Relaxed structures: Pt3AuSb8

In Pt3AuSb8, one Sb atom in 16 (next to 1 Au, 2 Pt and 1 Sb) was replaced by Si or Sn. All runs used one cell of 24 atoms, in which the atoms and the lattice relaxed.

Si substituting for Sb (next to 1 Au, 2 Pt and 1 Sb) in Pt3AuSb8 (R-3), 1 in 16, relaxed in r2SCAN:
24
Lattice="-9.2379 -0.0273 0.0271 -4.5953 7.9613 0.0096 4.6491 2.6758 -7.5277" pbc="T T T"
Sb -3.267 5.999 -7.12
Sb -6.958 7.955 -7.077
Sb -3.367 9.979 -7.053
Sb -4.589 2.644 -6.101
Pt -0.022 7.949 -5.767
Pt -2.283 3.977 -5.627
Pt 2.338 3.995 -5.643
Au -4.59 7.954 -5.626
Sb 0.018 5.319 -5.195
Sb -1.215 2.002 -4.177
Sb -5.776 5.923 -4.174
Sb -2.207 7.98 -4.222
Sb -6.964 2.659 -3.275
Sb -3.416 4.697 -3.291
Sb -8.078 8.539 -3.272
Sb -9.186 5.28 -2.333
Pt 0.013 2.649 -1.882
Pt -11.497 6.622 -1.859
Au -4.664 2.763 -1.781
Pt -6.84 6.521 -1.787
Sb -4.581 7.936 -1.392
Sb -5.779 0.623 -0.424
Sb -2.248 2.646 -0.446
Si -5.811 4.732 -0.395

Si substituting for Sb (next to 1 Au, 2 Pt and 1 Sb) in Pt3AuSb8 (R-3), 1 in 16, relaxed in PBEsol:
24
Lattice="-9.1778 -0.0367 0.0326 -4.5571 7.8959 0.0088 4.6263 2.6636 -7.4817" pbc="T T T"
Sb -3.234 5.955 -7.075
Sb -6.899 7.901 -7.025
Sb -3.321 9.891 -7.001
Sb -4.551 2.623 -6.047
Pt -0.01 7.892 -5.733
Pt -2.262 3.947 -5.589
Pt 2.329 3.969 -5.608
Au -4.55 7.89 -5.591
Sb 0.025 5.279 -5.173
Sb -5.739 5.884 -4.152
Sb -2.184 7.91 -4.202
Sb -1.202 1.985 -4.149
Sb -3.379 4.653 -3.264
Sb -6.913 2.645 -3.244
Sb -8.034 8.46 -3.241
Sb -9.118 5.232 -2.305
Pt 0.015 2.628 -1.87
Au -4.63 2.742 -1.764
Pt -6.787 6.465 -1.776
Pt -11.412 6.562 -1.844
Sb -4.543 7.871 -1.392
Sb -5.744 0.619 -0.422
Sb -2.231 2.611 -0.449
Si -5.751 4.693 -0.399

Sn substituting for Sb (next to 1 Au, 2 Pt and 1 Sb) in Pt3AuSb8 (R-3), 1 in 16, relaxed in r2SCAN:
24
Lattice="-9.2599 0.0102 -0.0104 -4.6389 8.0366 -0.0037 4.6185 2.6706 -7.5699" pbc="T T T"
Sb -3.454 5.974 -7.138
Sb -7.025 8.038 -7.141
Sb -3.456 10.079 -7.143
Sb -4.643 2.67 -6.166
Pt -2.332 4.006 -5.677
Pt 2.3 4.008 -5.675
Pt -9.262 8.041 -5.688
Au -4.65 8.03 -5.684
Sb -0.018 5.361 -5.208
Sb -1.198 2.047 -4.233
Sb -5.83 5.978 -4.231
Sb -2.263 8.038 -4.244
Sb -7.004 2.689 -3.337
Sb -3.457 4.737 -3.339
Sb -8.099 8.667 -3.344
Sb -9.256 5.361 -2.384
Au -4.633 2.689 -1.898
Pt -0.015 2.669 -1.895
Pt -11.579 6.71 -1.909
Pt -6.95 6.71 -1.911
Sb -4.644 8.03 -1.419
Sn -5.812 4.758 -0.453
Sb -5.81 0.639 -0.447
Sb -2.272 2.68 -0.444

Sn substituting for Sb (next to 1 Au, 2 Pt and 1 Sb) in Pt3AuSb8 (R-3), 1 in 16, relaxed in PBEsol:
24
Lattice="-9.1925 0.0091 -0.0096 -4.6041 7.9774 -0.0033 4.5857 2.6517 -7.5235" pbc="T T T"
Sb -3.436 5.928 -7.09
Sb -6.968 7.99 -7.092
Sb -3.421 9.997 -7.093
Sb -4.609 2.651 -6.117
Pt -2.314 3.977 -5.642
Pt 2.283 3.978 -5.64
Pt -9.193 7.981 -5.649
Au -4.615 7.971 -5.649
Sb -0.018 5.321 -5.186
Sb -1.178 2.035 -4.211
Sb -5.795 5.941 -4.21
Sb -2.25 7.969 -4.222
Sb -6.95 2.68 -3.311
Sb -3.422 4.695 -3.315
Sb -8.049 8.598 -3.318
Sb -9.189 5.32 -2.359
Pt -0.015 2.65 -1.883
Au -4.598 2.667 -1.887
Pt -11.493 6.66 -1.896
Pt -6.901 6.661 -1.899
Sb -4.609 7.971 -1.419
Sn -5.758 4.725 -0.454
Sb -5.776 0.64 -0.449
Sb -2.257 2.648 -0.445
